Relaxed structures from a DFT study of one Ir atom on free-standing monolayer 1H-WSe2 with a vacancy of one W and all its six Se neighbours

They can include metastable forms and reference structures, such as a clean host or a free molecule. Learned potentials proposed many of the starting structures, and made any amorphous part.

A slab (IrSe48W26, net moment 1 μB), relaxed in r2SCAN+rVV10:
75
Lattice="14.8463 8.5715 0 -14.8463 8.5715 0 0 0 17" pbc="T T F"
Se -1.62 4.59 6.846
Se 1.619 4.591 6.845
Se -4.915 4.716 6.843
Se 4.914 4.715 6.843
Se -9.977 7.622 6.83
Se -6.598 7.608 6.842
Se -3.272 7.591 6.844
Se 3.27 7.591 6.844
Se 6.596 7.609 6.842
Se 9.975 7.622 6.829
Se -11.672 10.307 6.841
Se 11.67 10.307 6.841
Se -8.275 10.464 6.847
Se -4.926 10.485 6.842
Se 4.925 10.485 6.842
Se 8.273 10.465 6.847
Se -6.6 13.33 6.838
Se 6.598 13.331 6.839
Se -3.255 13.417 6.827
Se 3.253 13.418 6.828
Se -0.001 7.566 6.852
Se -1.606 10.544 6.858
Se 1.605 10.544 6.858
Se -0.002 13.751 6.901
Ir 0.001 0.83 8.497
W -1.569 2.637 8.5
W 1.567 2.638 8.499
W -0.001 5.606 8.5
W -9.913 5.732 8.5
W -6.583 5.692 8.5
W -3.266 5.654 8.5
W 3.264 5.654 8.5
W 6.581 5.692 8.5
W 9.911 5.732 8.5
W -11.68 8.358 8.5
W 11.677 8.357 8.499
W -8.271 8.558 8.5
W -4.933 8.563 8.5
W -1.633 8.578 8.5
W 1.631 8.578 8.5
W 4.931 8.563 8.5
W 8.27 8.558 8.5
W -9.956 11.374 8.5
W -6.599 11.422 8.5
W 6.597 11.423 8.5
W 9.955 11.374 8.5
W -3.274 11.475 8.5
W 3.272 11.475 8.5
W -0.001 11.604 8.5
W -1.827 14.568 8.5
W 1.824 14.568 8.5
Se -0.001 7.566 10.148
Se -1.606 10.544 10.142
Se 1.605 10.544 10.143
Se -0.002 13.751 10.099
Se -1.62 4.59 10.154
Se 1.619 4.59 10.154
Se -4.915 4.715 10.157
Se 4.914 4.715 10.157
Se -9.977 7.623 10.17
Se -6.598 7.608 10.158
Se -3.272 7.591 10.156
Se 3.27 7.591 10.156
Se 6.596 7.608 10.158
Se 9.975 7.622 10.17
Se -11.672 10.307 10.159
Se 11.67 10.306 10.159
Se -8.275 10.465 10.154
Se -4.926 10.485 10.158
Se 4.925 10.485 10.158
Se 8.273 10.465 10.153
Se -6.6 13.33 10.162
Se 6.598 13.33 10.162
Se -3.255 13.418 10.173
Se 3.253 13.418 10.173

A slab (IrSe48W26, net moment 1 μB), relaxed in r2SCAN+rVV10:
75
Lattice="14.8463 8.5715 0 -14.8463 8.5715 0 0 0 17" pbc="T T F"
Se -3.101 1.877 6.84
Se -4.937 4.74 6.846
Se -1.624 4.687 6.83
Se 1.589 4.674 6.827
Se -10.004 7.611 6.827
Se -6.629 7.63 6.842
Se -3.302 7.62 6.842
Se -0.009 7.615 6.838
Se 3.292 7.589 6.842
Se 6.626 7.603 6.844
Se 10.051 7.673 6.845
Se -4.949 10.509 6.844
Se -1.637 10.524 6.843
Se 1.635 10.499 6.847
Se 4.948 10.475 6.841
Se 8.295 10.464 6.843
Se 6.59 13.329 6.838
Se -3.176 13.44 6.846
Se 3.247 13.394 6.83
Se 0.074 13.521 6.841
Se 2.926 1.69 6.901
Se 4.901 4.684 6.857
Se 8.284 4.783 6.852
Se -8.34 10.475 6.858
W -4.883 2.829 8.5
W -1.41 2.844 8.5
W 4.786 2.765 8.5
W 1.306 2.861 8.5
W -6.604 5.712 8.5
W -3.287 5.696 8.5
W -0.019 5.687 8.5
W 3.261 5.663 8.5
W 6.591 5.69 8.5
W 9.981 5.763 8.5
Ir 14.116 8.152 8.5
W -11.715 8.273 8.5
W -8.312 8.565 8.5
W -4.961 8.585 8.5
W -1.649 8.592 8.5
W 1.644 8.569 8.5
W 4.954 8.556 8.499
W 8.307 8.566 8.499
W 11.767 8.605 8.5
W -6.623 11.435 8.5
W 3.289 11.449 8.5
W 6.616 11.42 8.5
W -3.275 11.483 8.5
W 0.008 11.501 8.5
W 4.915 14.284 8.5
W -1.511 14.461 8.5
W 1.759 14.501 8.5
Se 2.927 1.69 10.099
Se 4.901 4.684 10.142
Se 8.283 4.783 10.147
Se -8.34 10.475 10.142
Se -3.101 1.877 10.159
Se -4.937 4.74 10.153
Se -1.625 4.687 10.17
Se 1.589 4.674 10.173
Se -10.004 7.61 10.173
Se -6.628 7.63 10.158
Se -3.302 7.62 10.158
Se -0.009 7.615 10.161
Se 3.293 7.589 10.157
Se 6.626 7.603 10.155
Se 10.051 7.673 10.154
Se -4.949 10.509 10.156
Se -1.637 10.524 10.157
Se 1.636 10.499 10.153
Se 4.948 10.475 10.158
Se 8.295 10.464 10.156
Se 6.591 13.329 10.161
Se -3.176 13.44 10.154
Se 3.247 13.394 10.17
Se 0.075 13.521 10.159

A slab (Se48W26), relaxed in r2SCAN+rVV10:
74
Lattice="14.8463 8.5715 0 -14.8463 8.5715 0 0 0 17" pbc="T T F"
Se -1.602 4.73 6.796
Se 1.548 4.73 6.796
Se -9.972 7.566 6.795
Se -6.623 7.578 6.843
Se -3.307 7.608 6.844
Se 3.253 7.608 6.844
Se 6.569 7.578 6.843
Se 9.918 7.566 6.795
Se -0.027 7.674 6.839
Se -4.997 10.466 6.842
Se 4.942 10.466 6.842
Se -6.675 13.287 6.843
Se 6.62 13.287 6.843
Se -3.333 13.375 6.798
Se 3.279 13.374 6.798
Se 2.872 1.665 6.916
Se -4.888 4.658 6.854
Se 4.834 4.657 6.854
Se 11.921 10.236 6.917
Se -8.393 10.428 6.858
Se 8.339 10.428 6.858
Se -1.65 10.569 6.854
Se 1.597 10.569 6.854
Se -0.027 13.732 6.922
W 4.743 2.742 8.5
W -1.321 2.981 8.5
W 1.267 2.979 8.5
W -6.565 5.659 8.5
W -3.271 5.673 8.5
W -0.027 5.743 8.5
W 3.216 5.673 8.5
W 6.511 5.658 8.5
W -11.618 8.23 8.5
W 11.563 8.23 8.5
W -8.319 8.512 8.5
W 8.265 8.512 8.5
W -4.975 8.553 8.5
W -1.676 8.623 8.5
W 1.622 8.623 8.5
W 4.921 8.553 8.5
W 10.049 11.313 8.5
W -6.684 11.377 8.5
W 6.63 11.377 8.5
W -3.341 11.466 8.5
W 3.287 11.466 8.5
W -0.027 11.594 8.5
W -4.99 14.26 8.5
W 4.936 14.26 8.5
W -1.934 14.472 8.5
W 1.881 14.472 8.5
Se 2.872 1.664 10.083
Se -4.888 4.657 10.146
Se 4.834 4.657 10.146
Se 11.921 10.237 10.083
Se -8.393 10.428 10.142
Se 8.339 10.428 10.142
Se -1.65 10.569 10.145
Se 1.596 10.569 10.146
Se -0.027 13.732 10.079
Se -1.602 4.73 10.204
Se 1.548 4.729 10.204
Se -9.972 7.566 10.205
Se -6.623 7.578 10.157
Se -3.307 7.608 10.156
Se 3.253 7.608 10.156
Se 6.569 7.578 10.157
Se 9.918 7.566 10.205
Se -0.027 7.674 10.161
Se -4.997 10.466 10.158
Se 4.942 10.466 10.158
Se -6.674 13.287 10.157
Se 6.62 13.287 10.157
Se -3.333 13.374 10.202
Se 3.28 13.374 10.202
